Relaxed structures from a DFT study of the gas-phase protolysis WO2Cl2 + HCOOH → WO2(HCOO)Cl + HCl

They can include metastable forms and fragments. Learned potentials proposed many of the starting structures.

A free molecule (1 C, 1 Cl, 1 H, 4 O and 1 W atoms, singlet), relaxed in ωB97X-D3(BJ):
8
pbc="F F F"
W 0.753 0.362 0.478
Cl 2.424 0.94 -0.947
O 1.48 -0.721 1.55
O 0.417 1.787 1.319
O -0.326 -0.258 -1.33
C -1.313 -0.613 -0.626
H -2.226 -1.04 -1.073
O -1.209 -0.456 0.628

The reactants' complex (1 C, 2 Cl, 2 H, 4 O and 1 W atoms, singlet), relaxed in ωB97X-D3(BJ):
10
pbc="F F F"
W 0.128 -1.023 1.099
Cl 0.573 0.683 2.533
Cl -1.945 -1.774 0.547
O 1.215 -1.064 -0.226
O 0.631 -2.312 2.058
O -0.793 0.859 -0.065
C -0.424 1.347 -1.127
H -0.937 2.223 -1.56
O 0.571 0.925 -1.857
H 0.981 0.136 -1.403
